Relaxed structures from a DFT study of the aqueous oxidation of the Ge-Si bond of GeH(SiH3)F-SiH3 (a cluster model of SiGe) by HO2⁻; 3 further explicit waters, multistep oxidation

They can include metastable forms and fragments. Learned potentials proposed many of the starting structures.

The reactants' complex (1 F, 1 Ge, 14 H, 5 O and 2 Si atoms, charge -1, singlet), relaxed in B3LYP-D4 in a continuum of water:
23
pbc="F F F"
F -0.142 2.42 2.585
Ge -0.217 1.292 1.1
Si -2.596 1.251 0.821
Si 1.145 2.474 -0.471
O 0.208 -1.67 -0.656
O -0.069 -0.275 -0.976
O -1.539 -2.276 1.227
O 1.149 -2.678 -2.91
O 2.615 -1.46 0.441
H 0.411 0.043 1.738
H -3.076 2.654 0.708
H -2.983 0.51 -0.405
H -3.236 0.624 2.005
H 1.472 3.822 0.067
H 0.407 2.642 -1.747
H 2.408 1.738 -0.724
H -0.897 -0.32 -1.484
H -0.863 -2.039 0.52
H -1.277 -1.749 1.996
H 2.069 -2.381 -2.961
H 0.801 -2.288 -2.051
H 1.697 -1.538 0.04
H 2.513 -0.796 1.138

The products' complex (1 F, 1 Ge, 14 H, 5 O and 2 Si atoms, charge -1, singlet), relaxed in B3LYP-D4 in a continuum of water:
23
pbc="F F F"
F -1.212 2.346 -0.516
Ge -0.813 0.366 -0.083
Si -1.781 -0.028 -2.23
Si 0.69 -2.47 -0.352
O 0.969 0.802 -0.036
O -0.367 -1.47 0.394
O 1.028 3.567 -1.02
O 1.925 0.379 2.54
O -0.108 -1.538 3.094
H -1.563 0.592 1.238
H -3.148 0.554 -2.267
H -1.876 -1.475 -2.552
H -0.949 0.639 -3.264
H 2.026 -2.453 0.304
H 0.878 -2.089 -1.779
H 0.183 -3.868 -0.308
H 1.129 1.71 -0.36
H 1.179 3.579 -1.977
H 0.099 3.237 -0.909
H 1.636 0.566 1.617
H 1.257 -0.266 2.857
H -0.286 -1.542 2.118
H -0.897 -1.139 3.49

An intermediate (1 F, 1 Ge, 14 H, 5 O and 2 Si atoms, charge -1, singlet), relaxed in B3LYP-D4 in a continuum of water:
23
pbc="F F F"
F -1.446 -0.677 -1.7
Ge -0.705 0.446 -0.086
Si -2.345 2.078 -0.673
Si 1.367 0.394 -1.278
O -0.023 1.332 1.592
O 0.633 2.583 1.252
O 1.817 -0.492 2.34
O 1.318 -2.931 0.983
O -0.524 -3.068 -1.168
H -1.122 -0.728 0.822
H -2.101 2.573 -2.053
H -3.704 1.475 -0.633
H -2.331 3.247 0.248
H 1.23 1.207 -2.516
H 1.703 -0.995 -1.683
H 2.508 0.938 -0.495
H -0.016 3.246 1.545
H 2.684 -0.176 2.045
H 1.184 0.237 2.103
H 1.406 -2.036 1.376
H 0.658 -2.861 0.26
H -1.275 -3.608 -0.879
H -0.917 -2.185 -1.401

An intermediate (1 F, 1 Ge, 14 H, 5 O and 2 Si atoms, charge -1, singlet), relaxed in B3LYP-D4 in a continuum of water:
23
pbc="F F F"
F -3.475 -1.712 0.152
Ge -1.677 -1.097 0.334
Si -0.777 -2.521 -1.365
Si -2.172 1.197 -0.136
O 0.528 -0.432 0.64
O 0.909 0.327 -0.549
O 1.84 2.605 0.295
O 3.017 -0.953 -1.401
O 0.907 1.458 2.588
H -1.526 -1.534 1.806
H 0.624 -2.922 -1.081
H -0.823 -1.835 -2.682
H -1.61 -3.75 -1.463
H -2.039 1.477 -1.589
H -1.316 2.138 0.626
H -3.59 1.453 0.24
H 0.612 0.215 1.391
H 2.805 2.572 0.221
H 1.509 1.718 -0.079
H 2.186 -0.473 -1.073
H 2.715 -1.85 -1.607
H 0.067 1.871 2.84
H 1.283 2.049 1.889

An intermediate (1 F, 1 Ge, 14 H, 5 O and 2 Si atoms, charge -1, singlet), relaxed in B3LYP-D4 in a continuum of water:
23
pbc="F F F"
F -1.256 1.657 -0.464
Ge -0.776 1.292 1.32
Si -2.961 1.194 2.327
Si 0.683 -0.481 1.957
O 1.051 -1.278 0.35
O -0.09 -1.973 -0.219
O 2.908 -0.624 -1.474
O -0.894 -0.362 -2.216
O 1.429 0.125 -3.63
H -0.124 2.661 1.655
H -2.874 0.753 3.744
H -3.648 2.513 2.287
H -3.795 0.214 1.582
H 2.161 -0.261 2.045
H 0.39 0.366 3.279
H 0.044 -1.709 2.514
H -0.368 -1.374 -0.969
H 3.463 -1.409 -1.595
H 2.226 -0.888 -0.798
H -0.101 -0.158 -2.769
H -1.046 0.442 -1.675
H 2.033 -0.182 -2.905
H 1.544 -0.518 -4.346
